Relaxed structures from a DFT study of interstitial Os in Si (Fd-3m)

They can include metastable forms and reference structures, such as a clean host or a free molecule. Learned potentials proposed many of the starting structures, and made any amorphous part.

A periodic cell (OsSi216, net moment 2 μB), relaxed in HSE06:
217
Lattice="16.3327 0 0 0 0 16.3327 0 -16.3327 0" pbc="T T T"
Si 0.665 -15.651 0.682
Si 6.127 -15.653 0.68
Si 11.514 -15.598 0.736
Si 3.401 -12.933 0.68
Si 8.835 -12.918 0.676
Si 14.293 -12.945 0.683
Si 0.678 -10.209 0.68
Si 6.122 -10.206 0.68
Si 11.57 -10.21 0.68
Si 3.405 -7.488 0.68
Si 8.849 -7.485 0.68
Si 14.29 -7.484 0.68
Si 0.692 -4.775 0.676
Si 6.126 -4.762 0.68
Si 11.567 -4.749 0.683
Si 14.345 -2.096 0.735
Si 3.401 -2.041 0.68
Si 8.862 -2.044 0.683
Si 4.765 -14.292 2.041
Si 15.658 -14.286 2.047
Si 2.042 -11.568 2.041
Si 7.48 -11.563 2.044
Si 12.932 -11.573 2.037
Si 4.764 -8.847 2.042
Si 10.209 -8.848 2.041
Si 15.651 -8.846 2.041
Si 2.048 -6.131 2.044
Si 7.485 -6.126 2.041
Si 12.928 -6.121 2.037
Si 4.763 -3.402 2.041
Si 10.203 -3.408 2.047
Si 2.038 -0.678 2.037
Si 7.49 -0.683 2.038
Si 12.93 -0.68 2.035
Si 10.172 -14.255 2.078
Si 15.688 -3.439 2.078
Si 3.401 -15.653 3.4
Si 8.835 -15.657 3.414
Si 14.293 -15.65 3.388
Si 0.684 -12.927 3.406
Si 6.123 -12.93 3.403
Si 11.574 -12.918 3.414
Si 3.403 -10.208 3.402
Si 8.846 -10.206 3.403
Si 14.291 -10.209 3.4
Si 0.681 -7.488 3.403
Si 6.125 -7.486 3.402
Si 11.569 -7.485 3.4
Si 3.404 -4.764 3.403
Si 8.843 -4.767 3.406
Si 14.286 -4.775 3.414
Si 0.692 -2.037 3.414
Si 6.126 -2.041 3.401
Si 11.567 -2.044 3.388
Si 2.042 -14.292 4.765
Si 7.48 -14.289 4.77
Si 12.932 -14.296 4.76
Si 4.763 -11.569 4.764
Si 10.206 -11.563 4.77
Si 15.651 -11.568 4.764
Si 2.042 -8.848 4.764
Si 7.485 -8.846 4.764
Si 12.93 -8.847 4.762
Si 4.764 -6.125 4.764
Si 10.209 -6.126 4.765
Si 15.654 -6.131 4.77
Si 2.048 -3.405 4.77
Si 7.485 -3.402 4.765
Si 12.928 -3.398 4.76
Si 4.764 -0.681 4.762
Si 10.212 -0.683 4.76
Si 15.648 -0.678 4.76
Si 0.678 -15.653 6.124
Si 6.122 -15.653 6.127
Si 11.57 -15.653 6.123
Si 3.403 -12.93 6.125
Si 8.846 -12.93 6.127
Si 14.291 -12.932 6.124
Si 0.68 -10.208 6.125
Si 6.125 -10.208 6.125
Si 11.57 -10.206 6.127
Si 3.402 -7.486 6.125
Si 8.847 -7.486 6.125
Si 14.29 -7.488 6.127
Si 0.681 -4.764 6.127
Si 6.125 -4.764 6.125
Si 11.569 -4.761 6.124
Si 3.405 -2.041 6.127
Si 8.849 -2.041 6.124
Si 14.29 -2.041 6.123
Si 4.764 -14.291 7.486
Si 10.209 -14.292 7.485
Si 15.651 -14.292 7.487
Si 2.042 -11.569 7.485
Si 7.486 -11.569 7.487
Si 12.93 -11.571 7.486
Si 4.764 -8.847 7.486
Si 10.208 -8.847 7.486
Si 15.652 -8.847 7.486
Si 2.042 -6.125 7.487
Si 7.486 -6.125 7.485
Si 12.93 -6.123 7.486
Si 4.764 -3.403 7.486
Si 10.209 -3.402 7.487
Si 15.651 -3.402 7.485
Si 2.04 -0.681 7.486
Si 7.487 -0.681 7.486
Si 12.93 -0.681 7.486
Si 3.405 -15.653 8.845
Si 8.849 -15.653 8.848
Si 14.29 -15.653 8.849
Si 0.681 -12.93 8.845
Si 6.125 -12.931 8.847
Si 11.569 -12.933 8.848
Si 3.403 -10.208 8.847
Si 8.847 -10.208 8.847
Si 14.29 -10.205 8.844
Si 0.68 -7.486 8.847
Si 6.125 -7.486 8.847
Si 11.57 -7.488 8.845
Si 3.403 -4.763 8.847
Si 8.846 -4.764 8.845
Si 14.291 -4.761 8.848
Si 0.678 -2.041 8.848
Si 6.122 -2.041 8.845
Si 11.57 -2.041 8.849
Si 2.048 -14.289 10.202
Si 7.485 -14.292 10.207
Si 12.928 -14.296 10.212
Si 4.765 -11.569 10.208
Si 10.209 -11.568 10.207
Si 15.654 -11.563 10.202
Si 2.042 -8.846 10.208
Si 7.486 -8.848 10.208
Si 12.93 -8.847 10.21
Si 4.763 -6.125 10.208
Si 10.206 -6.131 10.202
Si 15.651 -6.125 10.207
Si 2.042 -3.402 10.207
Si 7.48 -3.405 10.202
Si 12.932 -3.398 10.212
Si 4.764 -0.681 10.21
Si 10.212 -0.678 10.212
Si 15.648 -0.683 10.212
Si 0.692 -15.657 11.558
Si 6.126 -15.653 11.572
Si 11.567 -15.65 11.585
Si 3.404 -12.93 11.569
Si 8.843 -12.927 11.566
Si 14.286 -12.918 11.557
Si 0.681 -10.206 11.569
Si 6.125 -10.208 11.569
Si 11.569 -10.209 11.571
Si 3.403 -7.486 11.569
Si 8.847 -7.488 11.569
Si 14.291 -7.485 11.571
Si 0.684 -4.767 11.566
Si 6.123 -4.764 11.569
Si 11.574 -4.775 11.558
Si 3.401 -2.041 11.572
Si 8.835 -2.037 11.557
Si 14.293 -2.044 11.584
Si 4.763 -14.292 12.931
Si 10.203 -14.286 12.925
Si 15.688 -14.254 12.894
Si 2.048 -11.563 12.928
Si 7.485 -11.568 12.931
Si 12.928 -11.573 12.935
Si 4.764 -8.847 12.93
Si 10.209 -8.846 12.931
Si 15.651 -8.848 12.931
Si 2.042 -6.126 12.931
Si 7.48 -6.131 12.928
Si 12.932 -6.121 12.934
Si 4.765 -3.402 12.931
Si 10.172 -3.439 12.894
Si 15.658 -3.408 12.925
Si 2.038 -0.683 12.935
Si 7.49 -0.679 12.935
Si 12.931 -0.681 12.937
Si 14.346 -15.597 14.236
Si 11.514 -2.096 14.237
Si 3.401 -15.653 14.292
Si 8.862 -15.65 14.289
Si 0.692 -12.918 14.296
Si 6.126 -12.933 14.292
Si 11.567 -12.945 14.289
Si 3.405 -10.205 14.292
Si 8.849 -10.209 14.292
Si 14.29 -10.21 14.292
Si 0.678 -7.485 14.292
Si 6.122 -7.488 14.292
Si 11.57 -7.484 14.292
Si 3.402 -4.761 14.292
Si 8.835 -4.775 14.296
Si 14.293 -4.749 14.289
Si 0.665 -2.044 14.289
Si 6.127 -2.041 14.292
Si 2.038 -14.296 15.654
Si 7.49 -14.296 15.65
Si 12.93 -14.298 15.652
Si 4.764 -11.571 15.652
Si 10.212 -11.573 15.65
Si 15.648 -11.573 15.654
Si 2.04 -8.847 15.652
Si 7.488 -8.847 15.652
Si 12.93 -8.847 15.652
Si 4.764 -6.123 15.652
Si 10.212 -6.121 15.655
Si 15.648 -6.121 15.65
Si 2.038 -3.398 15.65
Si 7.49 -3.399 15.654
Si 12.93 -3.396 15.652
Si 4.764 -0.681 15.652
Si 10.215 -0.681 15.653
Os 12.93 -0.681 15.652
Si 15.645 -0.681 15.652

A periodic cell (OsSi216, charge +1, net moment 1 μB), relaxed in HSE06:
217
Lattice="16.3327 0 0 0 0 16.3327 0 -16.3327 0" pbc="T T T"
Si 14.249 -12.889 0.638
Si 3.445 -2.083 0.638
Si 0.681 -15.652 0.694
Si 6.117 -15.65 0.687
Si 11.576 -15.654 0.686
Si 3.41 -12.908 0.674
Si 8.849 -12.933 0.681
Si 0.68 -10.202 0.68
Si 6.129 -10.206 0.681
Si 11.562 -10.203 0.676
Si 3.405 -7.486 0.678
Si 8.847 -7.486 0.68
Si 14.289 -7.486 0.679
Si 0.681 -4.77 0.68
Si 6.132 -4.769 0.676
Si 11.565 -4.766 0.681
Si 14.284 -2.064 0.674
Si 8.845 -2.039 0.681
Si 4.742 -14.279 2.033
Si 10.211 -14.294 2.043
Si 15.607 -14.215 1.997
Si 2.05 -11.562 2.034
Si 7.484 -11.574 2.04
Si 12.917 -11.554 2.05
Si 4.767 -8.845 2.04
Si 10.204 -8.847 2.042
Si 15.651 -8.843 2.041
Si 2.042 -6.129 2.041
Si 7.49 -6.125 2.042
Si 12.927 -6.127 2.04
Si 4.777 -3.418 2.05
Si 10.21 -3.397 2.04
Si 15.644 -3.41 2.033
Si 2.087 -0.756 1.997
Si 7.483 -0.678 2.043
Si 12.952 -0.693 2.033
Os 0.68 -15.652 3.403
Si 3.389 -15.652 3.402
Si 8.847 -15.652 3.403
Si 14.304 -15.652 3.403
Si 0.681 -12.903 3.403
Si 6.12 -12.936 3.403
Si 11.574 -12.936 3.402
Si 3.403 -10.201 3.403
Si 8.847 -10.214 3.403
Si 14.291 -10.201 3.402
Si 0.681 -7.486 3.403
Si 6.128 -7.486 3.403
Si 11.566 -7.486 3.403
Si 3.403 -4.77 3.402
Si 8.847 -4.757 3.403
Si 14.291 -4.77 3.403
Si 0.681 -2.069 3.402
Si 6.12 -2.035 3.402
Si 11.574 -2.035 3.403
Si 7.483 -14.294 4.762
Si 12.952 -14.279 4.772
Si 2.087 -14.215 4.808
Si 4.777 -11.554 4.755
Si 10.21 -11.574 4.765
Si 15.644 -11.562 4.772
Si 2.042 -8.843 4.764
Si 7.49 -8.847 4.763
Si 12.927 -8.845 4.765
Si 4.767 -6.127 4.765
Si 10.204 -6.125 4.763
Si 15.651 -6.128 4.764
Si 2.05 -3.41 4.772
Si 7.484 -3.397 4.765
Si 12.917 -3.417 4.755
Si 15.607 -0.756 4.808
Si 4.742 -0.693 4.772
Si 10.211 -0.678 4.762
Si 0.681 -15.652 6.111
Si 6.118 -15.654 6.119
Si 11.576 -15.65 6.119
Si 8.845 -12.933 6.124
Si 14.284 -12.908 6.131
Si 0.681 -10.202 6.125
Si 6.132 -10.203 6.129
Si 11.565 -10.206 6.124
Si 3.405 -7.486 6.127
Si 8.847 -7.486 6.125
Si 14.289 -7.486 6.127
Si 0.68 -4.77 6.125
Si 6.129 -4.766 6.124
Si 11.562 -4.769 6.129
Si 3.409 -2.064 6.131
Si 8.849 -2.039 6.124
Si 3.445 -12.889 6.167
Si 14.249 -2.082 6.167
Si 4.778 -14.297 7.5
Si 10.211 -14.29 7.482
Si 15.644 -14.279 7.463
Si 2.034 -11.554 7.498
Si 7.489 -11.569 7.487
Si 12.921 -11.559 7.494
Si 4.765 -8.846 7.487
Si 10.207 -8.846 7.486
Si 15.651 -8.845 7.489
Si 2.043 -6.127 7.489
Si 7.487 -6.126 7.486
Si 12.929 -6.126 7.487
Si 4.772 -3.413 7.494
Si 10.205 -3.403 7.487
Si 15.66 -3.418 7.499
Si 2.05 -0.693 7.464
Si 7.483 -0.682 7.482
Si 12.916 -0.675 7.5
Si 3.397 -15.654 8.839
Si 8.847 -15.652 8.844
Si 14.297 -15.65 8.839
Si 0.681 -12.937 8.842
Si 11.567 -12.93 8.849
Si 8.848 -10.207 8.848
Si 6.126 -7.485 8.848
Si 11.568 -7.486 8.848
Si 8.846 -4.765 8.848
Si 0.681 -2.035 8.842
Si 6.127 -2.042 8.849
Si 6.133 -12.927 8.855
Si 3.407 -10.203 8.854
Si 14.292 -10.206 8.851
Si 0.681 -7.486 8.85
Si 3.402 -4.766 8.851
Si 14.287 -4.769 8.854
Si 11.561 -2.045 8.855
Si 2.04 -14.294 10.205
Si 7.489 -14.292 10.211
Si 12.934 -14.29 10.205
Si 4.765 -11.569 10.211
Si 10.207 -11.568 10.209
Si 15.651 -11.574 10.206
Si 2.041 -8.847 10.212
Si 7.486 -8.847 10.208
Si 12.93 -8.846 10.209
Si 4.764 -6.126 10.209
Si 10.208 -6.125 10.208
Si 15.653 -6.125 10.212
Si 2.043 -3.397 10.206
Si 7.487 -3.404 10.209
Si 12.929 -3.403 10.211
Si 4.76 -0.682 10.205
Si 10.205 -0.68 10.211
Si 15.654 -0.678 10.205
Si 0.681 -15.652 11.569
Si 6.122 -15.652 11.569
Si 11.572 -15.652 11.569
Si 3.402 -12.933 11.567
Si 8.847 -12.929 11.569
Si 14.292 -12.933 11.571
Si 0.681 -10.215 11.569
Si 6.126 -10.207 11.57
Si 11.568 -10.207 11.568
Si 3.403 -7.486 11.569
Si 8.847 -7.486 11.569
Si 14.291 -7.486 11.569
Si 0.681 -4.757 11.569
Si 6.126 -4.765 11.568
Si 11.568 -4.765 11.57
Si 3.402 -2.039 11.571
Si 8.847 -2.043 11.569
Si 14.292 -2.039 11.567
Si 4.76 -14.29 12.933
Si 10.205 -14.292 12.927
Si 15.654 -14.294 12.933
Si 2.043 -11.574 12.932
Si 7.487 -11.568 12.929
Si 12.929 -11.569 12.927
Si 4.764 -8.846 12.929
Si 10.208 -8.847 12.93
Si 15.653 -8.847 12.925
Si 2.041 -6.125 12.925
Si 7.486 -6.125 12.93
Si 12.93 -6.126 12.929
Si 4.765 -3.403 12.927
Si 10.207 -3.404 12.929
Si 15.651 -3.397 12.932
Si 2.04 -0.678 12.933
Si 7.489 -0.68 12.927
Si 12.933 -0.682 12.933
Si 3.397 -15.65 14.299
Si 8.847 -15.652 14.294
Si 14.297 -15.654 14.299
Si 0.681 -12.936 14.296
Si 6.127 -12.93 14.289
Si 11.561 -12.927 14.283
Si 3.402 -10.206 14.287
Si 8.846 -10.207 14.29
Si 14.287 -10.203 14.283
Si 0.681 -7.486 14.288
Si 6.126 -7.486 14.29
Si 11.568 -7.485 14.29
Si 3.407 -4.769 14.283
Si 8.848 -4.765 14.29
Si 14.292 -4.766 14.287
Si 0.681 -2.035 14.296
Si 6.133 -2.045 14.283
Si 11.567 -2.042 14.289
Si 12.916 -14.297 15.638
Si 4.772 -11.559 15.643
Si 15.66 -11.554 15.639
Si 2.043 -8.845 15.649
Si 15.651 -6.127 15.649
Si 2.034 -3.418 15.639
Si 12.921 -3.413 15.644
Si 4.778 -0.675 15.638
Si 2.05 -14.279 15.674
Si 7.483 -14.29 15.655
Si 10.205 -11.569 15.651
Si 7.487 -8.846 15.652
Si 12.929 -8.846 15.651
Si 4.765 -6.126 15.651
Si 10.207 -6.126 15.652
Si 7.489 -3.403 15.651
Si 10.211 -0.682 15.655
Si 15.644 -0.693 15.674

A periodic cell (OsSi216, charge +1, net moment 1 μB), relaxed in HSE06:
217
Lattice="16.3327 0 0 0 0 16.3327 0 -16.3327 0" pbc="T T T"
Si 6.128 -15.656 0.679
Si 0.659 -15.641 0.689
Si 11.524 -15.577 0.725
Si 3.401 -12.936 0.682
Si 8.834 -12.916 0.672
Si 14.299 -12.923 0.688
Si 0.684 -10.206 0.682
Si 6.12 -10.209 0.679
Si 11.568 -10.205 0.681
Si 3.407 -7.486 0.679
Si 8.844 -7.488 0.682
Si 14.292 -7.49 0.681
Si 0.694 -4.779 0.672
Si 6.127 -4.759 0.682
Si 11.561 -4.771 0.688
Si 8.869 -2.054 0.688
Si 14.336 -2.118 0.725
Si 3.4 -2.039 0.679
Si 4.766 -14.294 2.041
Si 15.659 -14.269 2.048
Si 2.046 -11.567 2.041
Si 7.478 -11.564 2.045
Si 12.93 -11.563 2.041
Si 4.764 -8.847 2.042
Si 10.206 -8.847 2.043
Si 15.654 -8.847 2.043
Si 2.049 -6.131 2.045
Si 7.482 -6.127 2.041
Si 12.93 -6.131 2.041
Si 4.762 -3.401 2.041
Si 10.201 -3.425 2.048
Si 2.034 -0.679 2.035
Si 7.493 -0.683 2.035
Si 12.93 -0.681 2.028
Si 10.166 -14.251 2.083
Si 15.694 -3.444 2.083
Si 3.4 -15.652 3.399
Si 8.833 -15.658 3.416
Si 14.3 -15.641 3.381
Si 0.689 -12.92 3.411
Si 6.122 -12.931 3.404
Si 11.577 -12.916 3.415
Si 3.404 -10.207 3.403
Si 8.846 -10.207 3.404
Si 14.293 -10.206 3.405
Si 0.682 -7.487 3.404
Si 6.124 -7.488 3.403
Si 11.567 -7.488 3.405
Si 3.406 -4.764 3.404
Si 8.838 -4.774 3.411
Si 14.283 -4.779 3.415
Si 11.561 -2.054 3.38
Si 0.695 -2.036 3.416
Si 6.128 -2.043 3.399
Si 2.044 -14.291 4.765
Si 7.478 -14.288 4.771
Si 12.93 -14.298 4.758
Si 4.763 -11.568 4.764
Si 10.204 -11.564 4.771
Si 15.652 -11.567 4.767
Si 2.043 -8.848 4.764
Si 7.485 -8.847 4.764
Si 12.93 -8.847 4.767
Si 4.765 -6.126 4.764
Si 10.209 -6.127 4.767
Si 15.657 -6.131 4.771
Si 2.05 -3.406 4.771
Si 7.484 -3.403 4.765
Si 12.93 -3.397 4.758
Si 4.764 -0.681 4.76
Si 10.214 -0.683 4.756
Si 15.646 -0.679 4.756
Si 0.678 -15.652 6.121
Si 6.122 -15.653 6.127
Si 11.57 -15.656 6.122
Si 3.404 -12.93 6.125
Si 8.846 -12.931 6.128
Si 14.293 -12.936 6.122
Si 0.681 -10.207 6.126
Si 6.125 -10.208 6.125
Si 11.57 -10.208 6.129
Si 3.403 -7.487 6.125
Si 8.847 -7.488 6.126
Si 14.29 -7.486 6.129
Si 0.682 -4.764 6.128
Si 6.124 -4.765 6.125
Si 11.568 -4.759 6.122
Si 3.406 -2.042 6.127
Si 8.85 -2.043 6.121
Si 14.29 -2.039 6.122
Si 4.764 -14.29 7.485
Si 10.208 -14.294 7.484
Si 15.652 -14.294 7.487
Si 2.043 -11.568 7.485
Si 7.485 -11.568 7.486
Si 12.93 -11.576 7.485
Si 4.764 -8.847 7.485
Si 10.208 -8.847 7.485
Si 15.653 -8.847 7.485
Si 2.043 -6.126 7.486
Si 7.485 -6.126 7.485
Si 12.93 -6.119 7.485
Si 4.764 -3.404 7.485
Si 10.208 -3.401 7.487
Si 15.652 -3.401 7.484
Si 2.039 -0.681 7.485
Si 7.489 -0.681 7.485
Si 12.93 -0.681 7.485
Si 3.406 -15.653 8.844
Si 8.85 -15.652 8.85
Si 14.29 -15.656 8.849
Si 0.682 -12.931 8.843
Si 6.124 -12.93 8.846
Si 11.568 -12.936 8.848
Si 3.403 -10.208 8.846
Si 8.847 -10.207 8.845
Si 14.29 -10.209 8.842
Si 0.681 -7.488 8.845
Si 6.125 -7.487 8.846
Si 11.57 -7.486 8.842
Si 3.404 -4.765 8.846
Si 8.846 -4.764 8.843
Si 14.293 -4.759 8.849
Si 0.678 -2.043 8.849
Si 6.122 -2.042 8.844
Si 11.57 -2.039 8.849
Si 2.05 -14.288 10.2
Si 7.484 -14.291 10.205
Si 12.93 -14.298 10.212
Si 4.765 -11.568 10.207
Si 10.209 -11.567 10.204
Si 15.657 -11.564 10.2
Si 2.043 -8.847 10.207
Si 7.485 -8.848 10.207
Si 12.93 -8.847 10.204
Si 4.763 -6.126 10.207
Si 10.204 -6.13 10.2
Si 15.652 -6.127 10.204
Si 2.044 -3.403 10.206
Si 7.478 -3.406 10.2
Si 12.93 -3.397 10.213
Si 4.764 -0.681 10.211
Si 10.214 -0.679 10.215
Si 15.647 -0.683 10.215
Si 0.695 -15.658 11.555
Si 6.128 -15.652 11.572
Si 11.561 -15.64 11.59
Si 3.406 -12.93 11.567
Si 8.838 -12.92 11.56
Si 14.283 -12.916 11.556
Si 0.682 -10.207 11.567
Si 6.124 -10.207 11.568
Si 11.567 -10.206 11.566
Si 3.404 -7.488 11.568
Si 8.846 -7.487 11.567
Si 14.293 -7.488 11.566
Si 0.689 -4.774 11.56
Si 6.122 -4.764 11.567
Si 11.577 -4.779 11.556
Si 14.3 -2.054 11.59
Si 3.4 -2.043 11.572
Si 8.833 -2.036 11.555
Si 4.762 -14.294 12.93
Si 10.201 -14.269 12.923
Si 15.694 -14.251 12.887
Si 2.049 -11.564 12.925
Si 7.482 -11.567 12.93
Si 12.93 -11.563 12.93
Si 4.764 -8.847 12.929
Si 10.206 -8.847 12.928
Si 15.654 -8.847 12.928
Si 2.046 -6.127 12.93
Si 7.478 -6.131 12.925
Si 12.93 -6.131 12.93
Si 4.766 -3.401 12.93
Si 10.166 -3.444 12.888
Si 15.659 -3.425 12.923
Si 2.034 -0.683 12.936
Si 7.493 -0.679 12.936
Si 12.93 -0.682 12.943
Si 14.336 -15.577 14.246
Si 11.524 -2.118 14.245
Si 3.4 -15.656 14.292
Si 8.869 -15.641 14.282
Si 0.693 -12.916 14.299
Si 6.127 -12.936 14.289
Si 11.561 -12.923 14.283
Si 3.407 -10.209 14.292
Si 8.844 -10.206 14.289
Si 14.292 -10.205 14.29
Si 0.684 -7.489 14.289
Si 6.12 -7.486 14.292
Si 11.568 -7.49 14.29
Si 3.401 -4.759 14.289
Si 8.834 -4.779 14.299
Si 14.299 -4.771 14.283
Si 0.658 -2.054 14.282
Si 6.128 -2.039 14.292
Si 2.037 -14.298 15.652
Si 7.491 -14.298 15.652
Si 12.93 -14.264 15.652
Si 4.764 -11.576 15.652
Si 10.208 -11.563 15.652
Si 15.652 -11.563 15.652
Si 2.045 -8.847 15.652
Si 7.482 -8.847 15.652
Si 12.93 -8.847 15.652
Si 4.764 -6.119 15.652
Si 10.208 -6.131 15.652
Si 15.653 -6.132 15.652
Si 2.037 -3.397 15.652
Si 7.491 -3.397 15.652
Si 12.93 -3.429 15.652
Si 4.764 -0.681 15.652
Si 10.222 -0.681 15.652
Os 12.931 -0.68 15.652
Si 15.639 -0.681 15.652
